Relaxed crystal structures

Sc2HgH2 (I4/mmm), relaxed in r2SCAN:
{"group": "I4/mmm", "cell": {"a": 3.477, "c": 11.359}, "sites": [["Sc", "4e", 0, 0, 0.3448], ["Hg", "2a", 0, 0, 0], ["H", "4d", 0, 0.5, 0.25]]}

ScCu2Al (Fm-3m), relaxed in r2SCAN:
{"group": "Fm-3m", "cell": {"a": 6.159}, "sites": [["Sc", "4a", 0, 0, 0], ["Al", "4b", 0.5, 0.5, 0.5], ["Cu", "8c", 0.25, 0.25, 0.25]]}

ScCuBe4 (F-43m), relaxed in r2SCAN:
{"group": "F-43m", "cell": {"a": 6.412}, "sites": [["Sc", "4a", 0, 0, 0], ["Cu", "4c", 0.25, 0.25, 0.25], ["Be", "16e", 0.6257, 0.6257, 0.6257]]}

ScBe2 (Fd-3m), relaxed in r2SCAN:
{"group": "Fd-3m", "origin": 2, "cell": {"a": 6.761}, "sites": [["Sc", "8a", 0.125, 0.125, 0.125], ["Be", "16d", 0.5, 0.5, 0.5]]}

ScCuBe4 (P-6m2), relaxed in r2SCAN:
{"group": "P-6m2", "cell": {"a": 4.575, "c": 3.67}, "sites": [["Sc", "1a", 0, 0, 0], ["Cu", "1c", "1/3", "2/3", 0], ["Be", "1e", "2/3", "1/3", 0], ["Be", "3k", 0.5033, 0.4967, 0.5]]}

ScTiH3 (R3m), relaxed in r2SCAN:
{"group": "R3m", "cell": {"a": 3.241, "c": 15.612}, "sites": [["Sc", "3a", 0, 0, 0], ["Ti", "3a", 0, 0, 0.5], ["H", "3a", 0, 0, 0.1357], ["H", "3a", 0, 0, 0.3793], ["H", "3a", 0, 0, 0.6194]]}

ScCuBe4 (Cmmm), relaxed in r2SCAN:
{"group": "Cmmm", "cell": {"a": 4.463, "b": 8.185, "c": 3.6}, "sites": [["Sc", "2a", 0, 0, 0], ["Cu", "2c", 0.5, 0, 0.5], ["Be", "4i", 0, 0.3216, 0], ["Be", "4f", 0.25, 0.25, 0.5]]}

ScAgBe4 (Cmmm), relaxed in r2SCAN:
{"group": "Cmmm", "cell": {"a": 4.471, "b": 8.705, "c": 3.705}, "sites": [["Sc", "2a", 0, 0, 0], ["Ag", "2c", 0.5, 0, 0.5], ["Be", "4i", 0, 0.3054, 0], ["Be", "4f", 0.25, 0.25, 0.5]]}

ScAgBe4 (P-6m2), relaxed in r2SCAN:
{"group": "P-6m2", "cell": {"a": 4.778, "c": 3.748}, "sites": [["Sc", "1a", 0, 0, 0], ["Ag", "1c", "1/3", "2/3", 0], ["Be", "1e", "2/3", "1/3", 0], ["Be", "3k", 0.5133, 0.4867, 0.5]]}

ScBe2H (P-6m2), relaxed in r2SCAN:
{"group": "P-6m2", "cell": {"a": 3.818, "c": 3.29}, "sites": [["Sc", "1a", 0, 0, 0], ["Be", "1d", "1/3", "2/3", 0.5], ["Be", "1f", "2/3", "1/3", 0.5], ["H", "1c", "1/3", "2/3", 0]]}

ScCu2Ga (Fm-3m), relaxed in r2SCAN:
{"group": "Fm-3m", "cell": {"a": 6.132}, "sites": [["Sc", "4a", 0, 0, 0], ["Ga", "4b", 0.5, 0.5, 0.5], ["Cu", "8c", 0.25, 0.25, 0.25]]}

ScCuBe4 (P6/mmm), relaxed in r2SCAN:
{"group": "P6/mmm", "cell": {"a": 7.963, "c": 3.602}, "sites": [["Sc", "1a", 0, 0, 0], ["Sc", "2c", "1/3", "2/3", 0], ["Cu", "3g", 0.5, 0, 0.5], ["Be", "6j", 0.324, 0, 0], ["Be", "6m", 0.1636, 0.3272, 0.5]]}

ScCuBe4 (P6222), relaxed in r2SCAN:
{"group": "P6_222", "cell": {"a": 4.594, "c": 10.854}, "sites": [["Sc", "3b", 0, 0, 0.5], ["Cu", "3c", 0.5, 0, 0], ["Be", "6f", 0.5, 0, 0.3338], ["Be", "6j", 0.3358, 0.6716, 0.5]]}
